Relaxed surfaces of Li4YAs2 (R-3m)

Miller indices refer to the conventional cell with roughly a = 4.2 Å, c = 22.8 Å. A slab's termination, or an adsorbate's site, needn't be the most stable one. Unless it was free, the lattice is the bulk crystal's, which may come from another functional.

A (0001) slab (4 As, 8 Li and 2 Y atoms), relaxed in PBEsol:
14
Lattice="4.1886 0 0 -2.0943 3.6274 0 0 0 29.2657" pbc="T T F"
Li 0 0 7.712
Li 0 2.418 8.838
As 2.094 1.209 8.976
Y 0 0 10.847
As 0 2.418 12.565
Li 2.094 1.209 13.022
Li 0 0 14.038
Li 0 2.418 15.228
Li 2.094 1.209 16.244
As 0 0 16.701
Y 0 2.418 18.418
As 2.094 1.209 20.29
Li 0 0 20.428
Li 0 2.418 21.554

A (10-11) slab (8 As, 16 Li and 4 Y atoms), relaxed in PBEsol:
28
Lattice="4.1886 0 0 -2.0943 7.6855 0 0 0 30.1463" pbc="T T F"
Li 2.094 5.44 7.561
As 0 5.813 8.825
Li 0 3.196 9.153
Y 2.094 7.642 9.979
Li 2.094 4.557 10.159
As 2.094 1.949 10.471
Li 0 5.656 11.299
Li 0 2.542 11.699
As 2.094 6.287 12.435
Li 2.094 3.705 12.737
Y 2.094 0.574 13.291
Li 0 5.099 13.817
As 0 2.513 14.169
Li 2.094 6.319 14.865
Li 2.094 3.079 15.282
As 0 6.885 15.977
Li 0 4.299 16.33
Y 0 1.138 16.855
Li 2.094 5.692 17.41
As 2.094 3.111 17.711
Li 0 6.855 18.447
Li 0 3.741 18.847
As 2.094 7.448 19.676
Li 2.094 4.84 19.987
Y 2.094 1.755 20.167
Li 0 6.202 20.993
As 0 3.585 21.321
Li 2.094 3.958 22.586

A (1 0 -1 10) slab (12 As, 24 Li and 6 Y atoms), relaxed in PBEsol:
42
Lattice="4.1886 0 0 0 14.2761 0 0 0 26.6553" pbc="T T F"
As 0 8.986 7.86
Li 2.094 10.192 7.859
Li 0 11.826 7.87
Li 2.094 3.957 8.505
Y 2.094 7.279 8.688
Li 0 2.403 9.317
As 0 5.161 9.293
Li 2.094 0.492 9.562
As 2.094 12.087 9.564
Li 0 13.279 9.998
Y 0 10.164 10.496
Li 2.094 5.157 10.974
Li 0 6.891 11.085
As 2.094 8.195 11.4
As 0 0.862 11.511
Li 0 3.665 11.547
Li 2.094 2.113 11.634
Y 2.094 13.232 12.434
Li 2.094 10.059 12.954
Li 0 8.504 13.194
As 0 11.26 13.296
As 2.094 3.917 13.359
Li 2.094 6.673 13.461
Li 0 5.118 13.702
Y 0 1.945 14.221
Li 0 13.064 15.022
As 2.094 0.04 15.144
Li 2.094 11.512 15.108
As 0 6.983 15.256
Li 2.094 8.287 15.57
Li 0 10.02 15.681
Y 2.094 5.014 16.159
Li 2.094 1.899 16.657
Li 0 0.41 17.094
As 0 3.091 17.091
Li 2.094 12.774 17.338
As 2.094 10.016 17.362
Y 0 7.899 17.967
Li 0 11.22 18.15
Li 2.094 3.352 18.785
Li 0 4.986 18.797
As 2.094 6.192 18.795

A (10-17) slab (10 As, 20 Li and 5 Y atoms), relaxed in PBEsol:
35
Lattice="4.1886 0 0 -2.0943 11.3685 0 0 0 26.0081" pbc="T T F"
Li 2.094 6.171 7.635
Li 0 1.1 7.845
As 0 11.201 7.872
Li 2.094 2.576 8.236
Li 0 4.516 8.195
Y 2.094 9.414 8.388
As 0 7.208 8.635
As 0 2.613 10.056
Li 2.094 6.933 10.273
Li 2.094 3.837 10.453
Y 2.094 0.603 10.637
Li 0 5.358 10.6
Li 0 8.641 10.666
As 2.094 9.861 11.217
As 2.094 5.335 12.422
Li 0 0.084 13.041
Y 0 3.267 13.004
Li 0 6.449 12.967
Li 2.094 8.024 13.001
Li 0 9.878 13.007
As 2.094 1.198 13.586
As 0 8.041 14.791
Li 2.094 9.26 15.342
Li 0 1.175 15.408
Y 2.094 5.93 15.371
Li 2.094 2.696 15.556
Li 0 10.968 15.736
As 0 3.921 15.952
As 2.094 10.693 17.373
Y 0 8.488 17.62
Li 0 2.017 17.813
Li 2.094 3.957 17.772
As 2.094 6.701 18.136
Li 0 5.433 18.163
Li 2.094 0.362 18.373
